Relaxed structures from a DFT study of these cases:
- a 2-atom W cluster on bare TiN(111), ending in Ti
- a single W adatom on bare TiN(111), ending in Ti
- a 3-atom W cluster on bare TiN(111), ending in Ti
- a 4-atom W cluster on bare TiN(111), ending in Ti
- a 5-atom W cluster on bare TiN(111), ending in Ti
- a 6-atom W cluster on bare TiN(111), ending in Ti

They can include metastable forms and reference structures, such as a clean host or a free molecule. Learned potentials proposed many of the starting structures, and made any amorphous part.

A slab (N36O12Ti48W2, net moment 3.8 μB), relaxed in RPBE with the first 48 atoms held:
98
Lattice="10.3475 0 0 -5.1737 8.9612 0 0 0 26.7" pbc="T T F"
O 1.725 0 2
O 6.898 0 2
O -0.862 1.494 2
O 4.311 1.494 2
O 1.725 2.987 2
O 6.898 2.987 2
O -0.862 4.481 2
O 4.311 4.481 2
O -3.449 5.974 2
O 1.725 5.974 2
O -0.862 7.468 2
O 4.311 7.468 2
Ti 3.449 0 2.95
Ti 8.623 0 2.95
Ti 0.862 1.494 2.95
Ti 6.036 1.494 2.95
Ti -1.725 2.987 2.95
Ti 3.449 2.987 2.95
Ti 0.862 4.481 2.95
Ti 6.036 4.481 2.95
Ti -1.725 5.974 2.95
Ti 3.449 5.974 2.95
Ti -4.312 7.468 2.95
Ti 0.862 7.468 2.95
N 0 0 4.17
N 5.174 0 4.17
N 2.587 1.494 4.17
N 7.761 1.494 4.17
N 0 2.987 4.17
N 5.174 2.987 4.17
N -2.587 4.481 4.17
N 2.587 4.481 4.17
N 0 5.974 4.17
N 5.174 5.974 4.17
N -2.587 7.468 4.17
N 2.587 7.468 4.17
Ti 1.725 0 5.389
Ti 6.898 0 5.389
Ti -0.862 1.494 5.389
Ti 4.311 1.494 5.389
Ti 1.725 2.987 5.389
Ti 6.898 2.987 5.389
Ti -0.862 4.481 5.389
Ti 4.311 4.481 5.389
Ti -3.449 5.974 5.389
Ti 1.725 5.974 5.389
Ti -0.862 7.468 5.389
Ti 4.311 7.468 5.389
N 3.439 0.005 6.647
N -1.722 5.974 6.649
N 0.856 1.488 6.664
N 6.042 1.502 6.653
N -1.716 2.991 6.662
N 3.452 2.986 6.663
N 0.869 4.47 6.663
N 6.037 4.491 6.661
N 3.449 5.967 6.666
N 0.87 7.461 6.652
N 6.021 7.469 6.662
N 3.443 8.96 6.665
Ti 5.175 0.005 7.864
Ti 2.577 1.488 7.921
Ti 7.772 1.51 7.918
Ti 0.008 2.981 7.937
Ti 5.186 3 7.924
Ti -2.579 4.491 7.914
Ti 2.595 4.462 7.933
Ti 0.02 5.955 7.902
Ti 5.163 5.981 7.938
Ti -2.612 7.471 7.902
Ti 2.585 7.454 7.93
Ti 5.154 8.952 7.938
N 4.314 1.513 9.121
N -0.865 7.477 9.067
N 1.721 8.953 9.13
N 9.481 1.487 9.188
N 1.728 2.979 9.191
N 6.911 3.008 9.159
N -0.843 4.462 9.168
N 4.314 4.476 9.187
N 1.732 5.959 9.183
N 6.881 5.981 9.166
N 4.303 7.469 9.199
N -3.462 8.956 9.168
Ti -1.694 6.015 10.248
Ti 6.001 1.442 10.272
Ti 0.864 1.477 10.312
Ti 3.465 2.964 10.326
Ti 8.61 2.983 10.3
Ti 0.86 4.489 10.313
Ti 6.047 4.481 10.304
Ti 3.441 5.973 10.312
Ti -4.28 7.47 10.334
Ti -1.682 8.95 10.308
Ti 3.411 8.952 10.33
Ti 0.793 7.499 10.351
W 5.415 0.056 12.369
W -1.375 7.369 12.369

A slab (N36O12Ti48W3), relaxed in PBEsol with the first 48 atoms held:
99
Lattice="10.3475 0 0 -5.1737 8.9612 0 0 0 26.7" pbc="T T F"
O 1.725 0 2
O 6.898 0 2
O -0.862 1.494 2
O 4.311 1.494 2
O 1.725 2.987 2
O 6.898 2.987 2
O -0.862 4.481 2
O 4.311 4.481 2
O -3.449 5.974 2
O 1.725 5.974 2
O -0.862 7.468 2
O 4.311 7.468 2
Ti 3.449 0 2.95
Ti 8.623 0 2.95
Ti 0.862 1.494 2.95
Ti 6.036 1.494 2.95
Ti -1.725 2.987 2.95
Ti 3.449 2.987 2.95
Ti 0.862 4.481 2.95
Ti 6.036 4.481 2.95
Ti -1.725 5.974 2.95
Ti 3.449 5.974 2.95
Ti -4.312 7.468 2.95
Ti 0.862 7.468 2.95
N 0 0 4.17
N 5.174 0 4.17
N 2.587 1.494 4.17
N 7.761 1.494 4.17
N 0 2.987 4.17
N 5.174 2.987 4.17
N -2.587 4.481 4.17
N 2.587 4.481 4.17
N 0 5.974 4.17
N 5.174 5.974 4.17
N -2.587 7.468 4.17
N 2.587 7.468 4.17
Ti 1.725 0 5.389
Ti 6.898 0 5.389
Ti -0.862 1.494 5.389
Ti 4.311 1.494 5.389
Ti 1.725 2.987 5.389
Ti 6.898 2.987 5.389
Ti -0.862 4.481 5.389
Ti 4.311 4.481 5.389
Ti -3.449 5.974 5.389
Ti 1.725 5.974 5.389
Ti -0.862 7.468 5.389
Ti 4.311 7.468 5.389
N 3.452 0.01 6.613
N 8.613 0.005 6.6
N 0.872 1.51 6.61
N 6.035 1.489 6.617
N -1.715 2.982 6.619
N 3.458 3.001 6.617
N 0.861 4.489 6.622
N 6.047 4.468 6.61
N -1.72 5.966 6.615
N 3.44 5.972 6.602
N -4.303 7.468 6.595
N 0.844 7.468 6.617
Ti 0 0.017 7.782
Ti 2.604 1.523 7.843
Ti 7.756 1.488 7.847
Ti -2.568 4.456 7.849
Ti 5.172 5.953 7.786
Ti -2.567 7.466 7.821
Ti 2.559 7.468 7.824
Ti 5.16 0.001 7.863
Ti 0.013 3.001 7.857
Ti 5.191 2.977 7.856
Ti 2.585 4.493 7.854
Ti -0.021 5.976 7.869
N 1.751 0.025 8.994
N -0.852 1.508 9.038
N 4.324 4.466 9.045
N -3.444 5.967 8.998
N 4.3 7.469 8.959
N 4.313 1.498 9.096
N 1.736 3.004 9.094
N 6.907 2.978 9.096
N -0.863 4.48 9.11
N 1.715 5.979 9.069
N -0.874 7.468 9.103
N 1.711 8.957 9.068
Ti 0.84 1.416 10.146
Ti 6.001 7.491 10.076
Ti 3.416 0 10.164
Ti 6.05 1.485 10.164
Ti -1.716 2.972 10.178
Ti 3.46 3.002 10.163
Ti 0.876 4.495 10.17
Ti 6.015 4.555 10.158
Ti -1.789 5.982 10.188
Ti 3.504 6.019 10.166
Ti 0.898 7.466 10.175
Ti 3.483 8.937 10.151
W 5.645 6.359 12.219
W 3.377 7.403 12.269
W -5.079 8.867 12.268

A slab (N36O12Ti48W3), relaxed in PBEsol with the first 48 atoms held:
99
Lattice="10.3475 0 0 -5.1737 8.9612 0 0 0 26.7" pbc="T T F"
O 1.725 0 2
O 6.898 0 2
O -0.862 1.494 2
O 4.311 1.494 2
O 1.725 2.987 2
O 6.898 2.987 2
O -0.862 4.481 2
O 4.311 4.481 2
O -3.449 5.974 2
O 1.725 5.974 2
O -0.862 7.468 2
O 4.311 7.468 2
Ti 3.449 0 2.95
Ti 8.623 0 2.95
Ti 0.862 1.494 2.95
Ti 6.036 1.494 2.95
Ti -1.725 2.987 2.95
Ti 3.449 2.987 2.95
Ti 0.862 4.481 2.95
Ti 6.036 4.481 2.95
Ti -1.725 5.974 2.95
Ti 3.449 5.974 2.95
Ti -4.312 7.468 2.95
Ti 0.862 7.468 2.95
N 0 0 4.17
N 5.174 0 4.17
N 2.587 1.494 4.17
N 7.761 1.494 4.17
N 0 2.987 4.17
N 5.174 2.987 4.17
N -2.587 4.481 4.17
N 2.587 4.481 4.17
N 0 5.974 4.17
N 5.174 5.974 4.17
N -2.587 7.468 4.17
N 2.587 7.468 4.17
Ti 1.725 0 5.389
Ti 6.898 0 5.389
Ti -0.862 1.494 5.389
Ti 4.311 1.494 5.389
Ti 1.725 2.987 5.389
Ti 6.898 2.987 5.389
Ti -0.862 4.481 5.389
Ti 4.311 4.481 5.389
Ti -3.449 5.974 5.389
Ti 1.725 5.974 5.389
Ti -0.862 7.468 5.389
Ti 4.311 7.468 5.389
N 3.459 0.016 6.609
N 0.872 1.486 6.618
N 6.045 1.508 6.616
N -1.713 2.974 6.609
N 3.449 2.998 6.622
N 0.866 4.472 6.614
N 6.026 4.481 6.603
N -1.717 5.974 6.594
N 3.429 5.975 6.617
N 0.865 7.478 6.612
N 6.025 7.471 6.601
N 3.449 8.956 6.618
Ti 5.192 0.032 7.843
Ti 0.021 2.96 7.848
Ti 7.756 4.458 7.787
Ti 0.022 5.972 7.821
Ti 5.143 5.973 7.83
Ti -2.589 7.484 7.78
Ti 5.17 8.951 7.85
Ti 2.601 1.507 7.857
Ti 7.78 1.482 7.857
Ti 5.172 3.003 7.855
Ti 2.563 4.483 7.871
Ti 2.571 7.468 7.863
N 1.735 0.016 9.04
N -0.857 4.474 8.995
N 6.882 5.976 8.958
N -0.833 7.492 8.991
N 6.9 0.004 9.104
N -0.852 1.48 9.101
N 4.325 1.514 9.098
N 1.725 2.986 9.116
N 6.909 2.973 9.052
N 4.302 4.485 9.08
N 1.711 5.974 9.112
N 4.299 7.463 9.078
Ti -1.766 6.002 10.074
Ti -1.745 8.878 10.145
Ti 0.87 1.482 10.179
Ti 6.047 1.509 10.165
Ti 3.461 3 10.171
Ti -1.741 3.067 10.16
Ti 0.786 4.489 10.194
Ti 6.103 4.531 10.177
Ti 3.485 5.973 10.179
Ti -4.267 7.442 10.163
Ti 0.825 7.466 10.17
Ti 3.463 8.953 10.167
W -2.006 4.871 12.214
W 6.069 5.933 12.275
W -2.393 7.391 12.273

A slab (N36O12Ti48W3), relaxed in PBEsol with the first 48 atoms held:
99
Lattice="10.3475 0 0 -5.1737 8.9612 0 0 0 26.7" pbc="T T F"
O 1.725 0 2
O 6.898 0 2
O -0.862 1.494 2
O 4.311 1.494 2
O 1.725 2.987 2
O 6.898 2.987 2
O -0.862 4.481 2
O 4.311 4.481 2
O -3.449 5.974 2
O 1.725 5.974 2
O -0.862 7.468 2
O 4.311 7.468 2
Ti 3.449 0 2.95
Ti 8.623 0 2.95
Ti 0.862 1.494 2.95
Ti 6.036 1.494 2.95
Ti -1.725 2.987 2.95
Ti 3.449 2.987 2.95
Ti 0.862 4.481 2.95
Ti 6.036 4.481 2.95
Ti -1.725 5.974 2.95
Ti 3.449 5.974 2.95
Ti -4.312 7.468 2.95
Ti 0.862 7.468 2.95
N 0 0 4.17
N 5.174 0 4.17
N 2.587 1.494 4.17
N 7.761 1.494 4.17
N 0 2.987 4.17
N 5.174 2.987 4.17
N -2.587 4.481 4.17
N 2.587 4.481 4.17
N 0 5.974 4.17
N 5.174 5.974 4.17
N -2.587 7.468 4.17
N 2.587 7.468 4.17
Ti 1.725 0 5.389
Ti 6.898 0 5.389
Ti -0.862 1.494 5.389
Ti 4.311 1.494 5.389
Ti 1.725 2.987 5.389
Ti 6.898 2.987 5.389
Ti -0.862 4.481 5.389
Ti 4.311 4.481 5.389
Ti -3.449 5.974 5.389
Ti 1.725 5.974 5.389
Ti -0.862 7.468 5.389
Ti 4.311 7.468 5.389
N 3.457 0.002 6.615
N 8.631 0 6.618
N 0.858 1.501 6.619
N 6.046 1.479 6.613
N 3.445 2.98 6.599
N 8.619 2.98 6.619
N 0.844 4.479 6.613
N 6.045 4.48 6.599
N -1.73 5.98 6.615
N 3.445 5.982 6.599
N -4.303 7.484 6.613
N 0.86 7.46 6.615
Ti 2.582 1.492 7.84
Ti 5.18 2.969 7.798
Ti -2.583 4.477 7.84
Ti 2.568 4.484 7.797
Ti 5.186 5.989 7.797
Ti 2.588 7.473 7.839
Ti 0.011 0.02 7.858
Ti 7.772 1.474 7.859
Ti -0.022 2.987 7.859
Ti -0.022 5.971 7.853
Ti -2.579 7.487 7.853
Ti 0.013 8.944 7.853
N 4.328 1.471 9.037
N 1.713 2.993 9.037
N 6.899 2.974 9.038
N 4.312 4.481 8.969
N -3.437 6 9.037
N 1.696 5.972 9.036
N 4.323 7.476 9.036
N 1.731 0.011 9.102
N -0.862 1.494 9.115
N -0.875 4.481 9.103
N -0.862 7.468 9.096
N 1.731 8.951 9.103
Ti 3.471 3.012 10.124
Ti 6.005 4.488 10.125
Ti 3.459 5.944 10.123
Ti 3.459 0.019 10.163
Ti 0.884 1.523 10.182
Ti 6.001 1.55 10.165
Ti 8.587 2.992 10.182
Ti 0.93 4.484 10.165
Ti -1.745 5.974 10.163
Ti 6.005 7.41 10.165
Ti 0.874 7.451 10.163
Ti 3.464 8.928 10.182
W 5.237 3.41 12.268
W 2.911 4.215 12.267
W 4.773 5.827 12.267

A slab (N36O12Ti48W3), relaxed in PBEsol with the first 48 atoms held:
99
Lattice="10.3475 0 0 -5.1737 8.9612 0 0 0 26.7" pbc="T T F"
O 1.725 0 2
O 6.898 0 2
O -0.862 1.494 2
O 4.311 1.494 2
O 1.725 2.987 2
O 6.898 2.987 2
O -0.862 4.481 2
O 4.311 4.481 2
O -3.449 5.974 2
O 1.725 5.974 2
O -0.862 7.468 2
O 4.311 7.468 2
Ti 3.449 0 2.95
Ti 8.623 0 2.95
Ti 0.862 1.494 2.95
Ti 6.036 1.494 2.95
Ti -1.725 2.987 2.95
Ti 3.449 2.987 2.95
Ti 0.862 4.481 2.95
Ti 6.036 4.481 2.95
Ti -1.725 5.974 2.95
Ti 3.449 5.974 2.95
Ti -4.312 7.468 2.95
Ti 0.862 7.468 2.95
N 0 0 4.17
N 5.174 0 4.17
N 2.587 1.494 4.17
N 7.761 1.494 4.17
N 0 2.987 4.17
N 5.174 2.987 4.17
N -2.587 4.481 4.17
N 2.587 4.481 4.17
N 0 5.974 4.17
N 5.174 5.974 4.17
N -2.587 7.468 4.17
N 2.587 7.468 4.17
Ti 1.725 0 5.389
Ti 6.898 0 5.389
Ti -0.862 1.494 5.389
Ti 4.311 1.494 5.389
Ti 1.725 2.987 5.389
Ti 6.898 2.987 5.389
Ti -0.862 4.481 5.389
Ti 4.311 4.481 5.389
Ti -3.449 5.974 5.389
Ti 1.725 5.974 5.389
Ti -0.862 7.468 5.389
Ti 4.311 7.468 5.389
N 0.871 1.487 6.598
N 6.018 1.495 6.611
N 3.44 2.992 6.618
N 8.617 2.993 6.595
N 0.872 4.496 6.61
N 6.027 4.476 6.617
N -1.718 5.979 6.613
N 3.456 5.976 6.622
N 6.045 7.45 6.614
N 0.867 7.48 6.617
N -1.729 8.955 6.617
N 3.449 8.951 6.602
Ti 2.586 1.487 7.842
Ti 7.743 1.48 7.79
Ti 0.012 2.997 7.783
Ti 7.749 4.494 7.826
Ti 0.017 6 7.846
Ti 5.184 8.94 7.82
Ti 5.154 0.006 7.856
Ti 5.144 2.989 7.854
Ti 2.592 4.496 7.859
Ti 5.184 5.954 7.864
Ti -2.579 7.455 7.857
Ti 2.598 7.471 7.852
N 6.877 0.001 9.047
N -0.859 1.487 8.964
N 1.729 2.999 9.037
N 6.885 2.982 9.011
N -0.852 4.514 9.002
N 4.298 1.493 9.101
N 4.309 4.477 9.114
N 1.733 5.989 9.098
N 6.903 5.962 9.103
N -0.861 7.468 9.098
N 4.321 7.458 9.063
N -3.446 8.941 9.061
Ti 0.825 1.503 10.137
Ti -1.697 2.973 10.083
Ti 3.431 0.001 10.164
Ti 8.637 0.059 10.162
Ti 6.11 1.5 10.163
Ti 3.423 2.983 10.181
Ti 0.805 4.412 10.152
Ti 6.068 4.431 10.189
Ti -1.713 5.943 10.162
Ti 3.455 5.992 10.175
Ti 0.868 7.479 10.165
Ti 6.013 7.497 10.168
W 7.94 2.019 12.24
W 9.921 0.529 12.275
W -0.055 2.908 12.271

A slab (N36O12Ti48W3, net moment 3.8 μB), relaxed in r2SCAN+rVV10 with the first 48 atoms held:
99
Lattice="10.3475 0 0 -5.1737 8.9612 0 0 0 26.7" pbc="T T F"
O 1.725 0 2
O 6.898 0 2
O -0.862 1.494 2
O 4.311 1.494 2
O 1.725 2.987 2
O 6.898 2.987 2
O -0.862 4.481 2
O 4.311 4.481 2
O -3.449 5.974 2
O 1.725 5.974 2
O -0.862 7.468 2
O 4.311 7.468 2
Ti 3.449 0 2.95
Ti 8.623 0 2.95
Ti 0.862 1.494 2.95
Ti 6.036 1.494 2.95
Ti -1.725 2.987 2.95
Ti 3.449 2.987 2.95
Ti 0.862 4.481 2.95
Ti 6.036 4.481 2.95
Ti -1.725 5.974 2.95
Ti 3.449 5.974 2.95
Ti -4.312 7.468 2.95
Ti 0.862 7.468 2.95
N 0 0 4.17
N 5.174 0 4.17
N 2.587 1.494 4.17
N 7.761 1.494 4.17
N 0 2.987 4.17
N 5.174 2.987 4.17
N -2.587 4.481 4.17
N 2.587 4.481 4.17
N 0 5.974 4.17
N 5.174 5.974 4.17
N -2.587 7.468 4.17
N 2.587 7.468 4.17
Ti 1.725 0 5.389
Ti 6.898 0 5.389
Ti -0.862 1.494 5.389
Ti 4.311 1.494 5.389
Ti 1.725 2.987 5.389
Ti 6.898 2.987 5.389
Ti -0.862 4.481 5.389
Ti 4.311 4.481 5.389
Ti -3.449 5.974 5.389
Ti 1.725 5.974 5.389
Ti -0.862 7.468 5.389
Ti 4.311 7.468 5.389
N 3.454 0.002 6.63
N 8.629 0.001 6.632
N 0.859 1.499 6.632
N 6.044 1.481 6.626
N 3.445 2.982 6.613
N 8.62 2.981 6.633
N 0.847 4.48 6.626
N 6.043 4.48 6.613
N -1.729 5.978 6.63
N 3.446 5.981 6.613
N -4.305 7.481 6.626
N 0.861 7.462 6.63
Ti 5.18 2.969 7.823
Ti 2.568 4.484 7.822
Ti 5.186 5.988 7.822
Ti 0.009 0.016 7.88
Ti 2.584 1.493 7.866
Ti 7.77 1.478 7.881
Ti -0.018 2.987 7.881
Ti -2.585 4.478 7.866
Ti -0.017 5.972 7.876
Ti -2.581 7.483 7.876
Ti 2.588 7.471 7.865
Ti 0.01 8.948 7.876
N 4.311 4.481 9.003
N 1.726 0.006 9.109
N -0.862 1.494 9.127
N 4.329 1.472 9.063
N 1.713 2.991 9.061
N 6.901 2.975 9.061
N -0.868 4.479 9.109
N -3.439 6 9.063
N 1.697 5.971 9.062
N -0.862 7.468 9.114
N 4.321 7.476 9.061
N 1.729 8.957 9.109
Ti 3.449 0.019 10.225
Ti 0.884 1.515 10.242
Ti 6.004 1.55 10.219
Ti 3.467 3.007 10.184
Ti 8.594 2.996 10.242
Ti 0.928 4.481 10.219
Ti 6.01 4.487 10.185
Ti 3.457 5.949 10.184
Ti -1.74 5.965 10.225
Ti 6.003 7.411 10.219
Ti 0.879 7.459 10.225
Ti 3.457 8.932 10.242
W 5.249 3.414 12.329
W 2.91 4.203 12.328
W 4.764 5.833 12.329

A slab (N36O12Ti48W3, net moment 2.5 μB), relaxed in RPBE with the first 48 atoms held:
99
Lattice="10.3475 0 0 -5.1737 8.9612 0 0 0 26.7" pbc="T T F"
O 1.725 0 2
O 6.898 0 2
O -0.862 1.494 2
O 4.311 1.494 2
O 1.725 2.987 2
O 6.898 2.987 2
O -0.862 4.481 2
O 4.311 4.481 2
O -3.449 5.974 2
O 1.725 5.974 2
O -0.862 7.468 2
O 4.311 7.468 2
Ti 3.449 0 2.95
Ti 8.623 0 2.95
Ti 0.862 1.494 2.95
Ti 6.036 1.494 2.95
Ti -1.725 2.987 2.95
Ti 3.449 2.987 2.95
Ti 0.862 4.481 2.95
Ti 6.036 4.481 2.95
Ti -1.725 5.974 2.95
Ti 3.449 5.974 2.95
Ti -4.312 7.468 2.95
Ti 0.862 7.468 2.95
N 0 0 4.17
N 5.174 0 4.17
N 2.587 1.494 4.17
N 7.761 1.494 4.17
N 0 2.987 4.17
N 5.174 2.987 4.17
N -2.587 4.481 4.17
N 2.587 4.481 4.17
N 0 5.974 4.17
N 5.174 5.974 4.17
N -2.587 7.468 4.17
N 2.587 7.468 4.17
Ti 1.725 0 5.389
Ti 6.898 0 5.389
Ti -0.862 1.494 5.389
Ti 4.311 1.494 5.389
Ti 1.725 2.987 5.389
Ti 6.898 2.987 5.389
Ti -0.862 4.481 5.389
Ti 4.311 4.481 5.389
Ti -3.449 5.974 5.389
Ti 1.725 5.974 5.389
Ti -0.862 7.468 5.389
Ti 4.311 7.468 5.389
N 3.446 2.982 6.647
N 6.042 4.481 6.648
N 3.446 5.98 6.647
N 3.455 0.002 6.663
N 8.63 0 6.666
N 0.859 1.5 6.666
N 6.044 1.482 6.66
N 8.619 2.981 6.666
N 0.848 4.48 6.66
N -1.729 5.979 6.663
N -4.305 7.481 6.66
N 0.861 7.462 6.663
Ti 0.01 0.018 7.935
Ti 2.584 1.494 7.92
Ti 7.772 1.476 7.935
Ti -0.021 2.987 7.935
Ti 5.18 2.97 7.88
Ti -2.586 4.478 7.92
Ti 2.569 4.484 7.88
Ti -0.02 5.972 7.929
Ti 5.186 5.988 7.88
Ti -2.58 7.486 7.93
Ti 2.589 7.47 7.919
Ti 0.012 8.946 7.929
N 4.327 1.47 9.142
N 1.713 2.991 9.14
N 6.901 2.975 9.141
N 4.311 4.481 9.085
N -3.437 6 9.142
N 1.696 5.972 9.141
N 4.32 7.476 9.14
N 1.73 0.01 9.194
N -0.862 1.494 9.21
N -0.873 4.48 9.194
N -0.862 7.468 9.192
N 1.73 8.952 9.194
Ti 3.454 0.016 10.313
Ti 0.883 1.518 10.331
Ti 6.005 1.545 10.31
Ti 3.468 3.006 10.284
Ti 8.592 2.993 10.331
Ti 0.922 4.482 10.31
Ti 6.01 4.487 10.285
Ti 3.456 5.949 10.284
Ti -1.741 5.971 10.313
Ti 6.007 7.416 10.31
Ti 0.874 7.456 10.313
Ti 3.46 8.931 10.331
W 5.258 3.403 12.469
W 2.897 4.2 12.468
W 4.769 5.846 12.468

A slab (N36O12Ti48W4), relaxed in PBEsol with the first 48 atoms held:
100
Lattice="10.3475 0 0 -5.1737 8.9612 0 0 0 26.7" pbc="T T F"
O 1.725 0 2
O 6.898 0 2
O -0.862 1.494 2
O 4.311 1.494 2
O 1.725 2.987 2
O 6.898 2.987 2
O -0.862 4.481 2
O 4.311 4.481 2
O -3.449 5.974 2
O 1.725 5.974 2
O -0.862 7.468 2
O 4.311 7.468 2
Ti 3.449 0 2.95
Ti 8.623 0 2.95
Ti 0.862 1.494 2.95
Ti 6.036 1.494 2.95
Ti -1.725 2.987 2.95
Ti 3.449 2.987 2.95
Ti 0.862 4.481 2.95
Ti 6.036 4.481 2.95
Ti -1.725 5.974 2.95
Ti 3.449 5.974 2.95
Ti -4.312 7.468 2.95
Ti 0.862 7.468 2.95
N 0 0 4.17
N 5.174 0 4.17
N 2.587 1.494 4.17
N 7.761 1.494 4.17
N 0 2.987 4.17
N 5.174 2.987 4.17
N -2.587 4.481 4.17
N 2.587 4.481 4.17
N 0 5.974 4.17
N 5.174 5.974 4.17
N -2.587 7.468 4.17
N 2.587 7.468 4.17
Ti 1.725 0 5.389
Ti 6.898 0 5.389
Ti -0.862 1.494 5.389
Ti 4.311 1.494 5.389
Ti 1.725 2.987 5.389
Ti 6.898 2.987 5.389
Ti -0.862 4.481 5.389
Ti 4.311 4.481 5.389
Ti -3.449 5.974 5.389
Ti 1.725 5.974 5.389
Ti -0.862 7.468 5.389
Ti 4.311 7.468 5.389
N 3.441 0.002 6.619
N 0.87 1.479 6.604
N 6.025 1.5 6.605
N -1.722 2.987 6.589
N 3.433 2.988 6.615
N 0.865 4.496 6.606
N 6.027 4.483 6.611
N -1.718 5.984 6.611
N 3.457 5.985 6.619
N -4.3 7.453 6.622
N 0.872 7.484 6.615
N 3.462 8.95 6.604
Ti 5.16 0.021 7.84
Ti 7.762 1.476 7.787
Ti 0.017 2.979 7.786
Ti 5.136 3.001 7.838
Ti -2.591 4.491 7.795
Ti 2.579 4.505 7.84
Ti 0.01 6.015 7.838
Ti 2.573 1.488 7.865
Ti 5.174 5.956 7.866
Ti -2.568 7.459 7.867
Ti 2.601 7.479 7.864
Ti -5.153 8.931 7.851
N 6.9 -0.001 9.043
N -0.849 1.478 8.973
N 1.73 2.987 9.046
N 6.892 2.992 8.974
N -0.857 4.491 8.973
N 4.277 1.502 9.085
N 4.302 4.483 9.105
N -3.436 5.959 9.057
N 1.738 6.012 9.085
N -0.854 7.479 9.105
N 4.326 7.464 9.1
N -3.447 8.95 9.099
Ti 6.085 1.516 10.086
Ti -1.706 2.964 10.1
Ti 0.832 4.455 10.085
Ti 8.637 0.088 10.217
Ti 0.788 1.527 10.214
Ti 3.437 2.999 10.158
Ti 6.143 4.443 10.218
Ti -1.733 5.866 10.222
Ti 3.464 5.98 10.164
Ti -4.303 7.465 10.191
Ti 0.87 7.492 10.157
Ti -1.729 8.957 10.163
W -0.64 1.127 12.31
W 7.462 2.114 12.263
W -0.396 3.574 12.261
W 7.693 4.588 12.298

A slab (N36O12Ti48W4), relaxed in PBEsol with the first 48 atoms held:
100
Lattice="10.3475 0 0 -5.1737 8.9612 0 0 0 26.7" pbc="T T F"
O 1.725 0 2
O 6.898 0 2
O -0.862 1.494 2
O 4.311 1.494 2
O 1.725 2.987 2
O 6.898 2.987 2
O -0.862 4.481 2
O 4.311 4.481 2
O -3.449 5.974 2
O 1.725 5.974 2
O -0.862 7.468 2
O 4.311 7.468 2
Ti 3.449 0 2.95
Ti 8.623 0 2.95
Ti 0.862 1.494 2.95
Ti 6.036 1.494 2.95
Ti -1.725 2.987 2.95
Ti 3.449 2.987 2.95
Ti 0.862 4.481 2.95
Ti 6.036 4.481 2.95
Ti -1.725 5.974 2.95
Ti 3.449 5.974 2.95
Ti -4.312 7.468 2.95
Ti 0.862 7.468 2.95
N 0 0 4.17
N 5.174 0 4.17
N 2.587 1.494 4.17
N 7.761 1.494 4.17
N 0 2.987 4.17
N 5.174 2.987 4.17
N -2.587 4.481 4.17
N 2.587 4.481 4.17
N 0 5.974 4.17
N 5.174 5.974 4.17
N -2.587 7.468 4.17
N 2.587 7.468 4.17
Ti 1.725 0 5.389
Ti 6.898 0 5.389
Ti -0.862 1.494 5.389
Ti 4.311 1.494 5.389
Ti 1.725 2.987 5.389
Ti 6.898 2.987 5.389
Ti -0.862 4.481 5.389
Ti 4.311 4.481 5.389
Ti -3.449 5.974 5.389
Ti 1.725 5.974 5.389
Ti -0.862 7.468 5.389
Ti 4.311 7.468 5.389
N 3.45 0.002 6.588
N 8.605 0.002 6.614
N 0.85 1.488 6.604
N 6.042 1.512 6.604
N 3.461 3.002 6.604
N 8.612 2.986 6.619
N 0.873 4.466 6.614
N 6.046 4.497 6.621
N -1.719 5.965 6.611
N 3.454 5.965 6.619
N 0.864 7.454 6.604
N 6.025 7.468 6.611
Ti 5.19 0.011 7.789
Ti 2.588 1.514 7.789
Ti -0.015 2.966 7.837
Ti 0.008 5.934 7.837
Ti 2.575 7.444 7.837
Ti -2.592 7.458 7.789
Ti 5.135 8.948 7.837
Ti 7.744 1.502 7.865
Ti 5.192 3.019 7.852
Ti -2.569 4.489 7.865
Ti 2.602 4.471 7.865
Ti 5.172 5.994 7.865
N 6.901 0.003 9.045
N 4.322 1.513 8.972
N 1.726 2.991 9.045
N -0.86 7.459 8.968
N -3.459 8.96 8.968
N 9.448 1.487 9.085
N 6.897 3.001 9.101
N -0.855 4.47 9.104
N 4.325 4.487 9.102
N 1.738 5.939 9.085
N -3.439 5.993 9.051
N 4.299 7.469 9.105
Ti 3.463 0.024 10.098
Ti 0.907 1.476 10.082
Ti 0.823 7.498 10.082
Ti 5.955 1.461 10.218
Ti 3.463 2.902 10.218
Ti 8.616 2.997 10.162
Ti 0.866 4.462 10.153
Ti 6.043 4.493 10.192
Ti 3.461 5.973 10.163
Ti -1.74 6.087 10.218
Ti -4.205 7.512 10.219
Ti 3.431 8.956 10.153
W 2.265 0.835 12.257
W 4.512 1.839 12.312
W -2.664 7.329 12.29
W -0.4 8.359 12.258
